Relaxed structures: In0.25Ga0.75N/AlN on GaN(0001)

Each layer is strained to the substrate's lattice, and an alloy is one quasirandom cell.

A superlattice of the two layers (Al24Ga18In6N48), relaxed in r2SCAN:
96
Lattice="6.364 0 0 -3.182 5.5114 0 0 0 30.9006" pbc="T T T"
N 1.702 0.88 0.624
N 4.682 0.88 0.637
N 0.01 3.794 0.648
N 3.189 3.672 0.694
Ga -1.585 4.617 1.323
Ga 1.602 4.613 1.334
In 0.015 1.838 1.362
Ga 3.188 1.832 1.364
N -1.66 4.662 3.274
N 1.679 4.653 3.298
N 3.183 1.833 3.374
N 0.02 1.755 3.461
Ga 4.789 0.92 4.025
Ga 3.204 3.698 3.962
Ga 1.592 0.9 4.059
In -0.003 3.713 4.117
N 3.293 3.737 5.911
N 1.511 0.856 6.047
N 4.87 0.964 5.965
N -0.079 3.626 6.241
Ga -0.001 1.807 6.777
In 3.192 1.853 6.773
Ga -1.615 4.594 6.784
In 1.647 4.602 6.84
N -0.014 1.818 8.803
N -1.624 4.585 8.783
N 3.175 1.846 8.912
N 1.597 4.586 8.965
Ga 1.584 0.9 9.464
Ga 4.759 0.921 9.514
Ga -0.03 3.672 9.458
Ga 3.19 3.67 9.545
N 1.674 0.862 11.41
N 4.671 0.878 11.445
N -0.022 3.773 11.427
N 3.179 3.662 11.506
Ga 3.167 1.822 12.142
Ga -1.606 4.603 12.119
Ga 1.582 4.601 12.097
In -0.001 1.826 12.171
N 3.169 1.83 14.147
N -1.694 4.654 14.075
N 1.673 4.65 14.062
N -0.009 1.735 14.278
Ga 1.592 0.902 14.844
Ga 4.751 0.9 14.834
Ga 3.169 3.682 14.779
In -0.009 3.716 14.862
N 1.593 0.901 16.823
N 4.757 0.901 16.818
N 3.175 3.671 16.787
N -0.006 3.672 16.986
Al -0.007 1.811 17.405
Al 3.176 1.832 17.382
Al -1.613 4.59 17.427
Al 1.6 4.59 17.426
N -0.004 1.817 19.295
N 3.179 1.836 19.28
N -1.61 4.592 19.308
N 1.602 4.592 19.308
Al -0.003 3.667 19.84
Al 1.588 0.915 19.867
Al 4.769 0.915 19.867
Al 3.179 3.667 19.879
N -0.001 3.671 21.735
N 1.593 0.918 21.751
N 4.769 0.918 21.751
N 3.181 3.668 21.759
Al -0.001 1.837 22.313
Al 3.181 1.833 22.324
Al -1.588 4.59 22.312
Al 1.587 4.59 22.313
N 0.002 1.838 24.199
N 3.183 1.836 24.207
N -1.587 4.594 24.199
N 1.59 4.594 24.199
Al 1.591 0.919 24.77
Al 4.777 0.919 24.77
Al 0.002 3.674 24.77
Al 3.184 3.677 24.762
N 3.186 3.679 26.643
N 1.592 0.922 26.658
N 4.78 0.922 26.656
N 0.004 3.676 26.657
Al 0.003 1.842 27.234
Al 3.187 1.846 27.212
Al -1.591 4.593 27.218
Al 1.599 4.594 27.218
N 0.005 1.845 29.131
N 3.19 1.853 29.091
N -1.592 4.594 29.101
N 1.605 4.595 29.102
Al 1.618 0.919 29.658
Al 4.76 0.918 29.666
Al 0.007 3.701 29.672
Al 3.188 3.676 29.686

A superlattice of the two layers (Al24Ga17In7N48), relaxed in r2SCAN:
96
Lattice="6.364 0 0 -3.182 5.5114 0 0 0 30.9006" pbc="T T T"
N 0.018 1.748 0.62
N 1.677 4.645 0.645
N -1.658 4.656 0.619
N 3.18 1.836 0.703
Ga 1.574 0.911 1.343
Ga 4.804 0.929 1.308
Ga 3.205 3.697 1.301
In -0.005 3.672 1.41
N 4.891 0.987 3.245
N 3.299 3.743 3.232
N 1.505 0.873 3.33
N -0.073 3.633 3.531
Ga 0.007 1.821 4.083
In 3.198 1.851 4.056
Ga -1.607 4.609 4.072
In 1.649 4.623 4.119
N -0.005 1.83 6.093
N -1.613 4.599 6.063
N 3.187 1.857 6.192
N 1.609 4.6 6.24
Ga 1.597 0.912 6.739
Ga -0.019 3.688 6.729
Ga 4.767 0.931 6.795
Ga 3.2 3.682 6.822
N 1.688 0.873 8.675
N 4.682 0.887 8.724
N -0.009 3.79 8.686
N 3.189 3.673 8.783
In 0.016 1.846 9.422
Ga 3.175 1.829 9.413
Ga -1.588 4.616 9.383
Ga 1.588 4.609 9.374
N 1.668 4.646 11.34
N -1.664 4.66 11.326
N 3.172 1.829 11.418
N 0.015 1.754 11.516
Ga 3.196 3.694 12.003
Ga 1.587 0.899 12.108
Ga 4.779 0.915 12.06
In -0.011 3.71 12.17
N 4.863 0.961 13.997
N 3.293 3.729 13.954
N 1.508 0.849 14.088
N -0.084 3.62 14.289
Ga -0.006 1.798 14.815
In 3.188 1.844 14.818
Ga -1.618 4.59 14.834
In 1.643 4.6 14.869
N -0.015 1.807 16.827
N -1.621 4.582 16.835
N 3.174 1.829 16.97
N 1.589 4.584 17.003
Al 1.567 0.9 17.443
Al -0.027 3.651 17.423
Al 4.773 0.914 17.486
Al 3.182 3.666 17.493
N 1.574 0.904 19.332
N -0.022 3.656 19.32
N 4.771 0.916 19.36
N 3.184 3.666 19.365
Al -0.007 1.83 19.913
Al 3.172 1.826 19.902
Al -1.596 4.583 19.913
Al 1.578 4.581 19.891
N -0.003 1.832 21.79
N 3.173 1.828 21.785
N -1.593 4.587 21.79
N 1.581 4.584 21.777
Al 4.767 0.91 22.342
Al 3.174 3.668 22.341
Al 1.586 0.912 22.354
Al -0.003 3.669 22.354
N 1.587 0.914 24.232
N 4.772 0.913 24.224
N -0.002 3.67 24.232
N 3.179 3.672 24.223
Al -0.004 1.833 24.792
Al 3.181 1.834 24.782
Al -1.594 4.588 24.792
Al 1.589 4.589 24.791
N 0 1.837 26.673
N 3.185 1.837 26.659
N -1.59 4.59 26.673
N 1.592 4.592 26.672
Al 1.597 0.921 27.224
Al 4.77 0.92 27.231
Al 0.002 3.674 27.239
Al 3.183 3.668 27.231
N 1.604 0.926 29.098
N 4.769 0.925 29.11
N 0.006 3.677 29.126
N 3.186 3.667 29.111
Al 0.01 1.827 29.658
Al 3.182 1.837 29.694
Al -1.595 4.607 29.658
Al 1.606 4.602 29.673
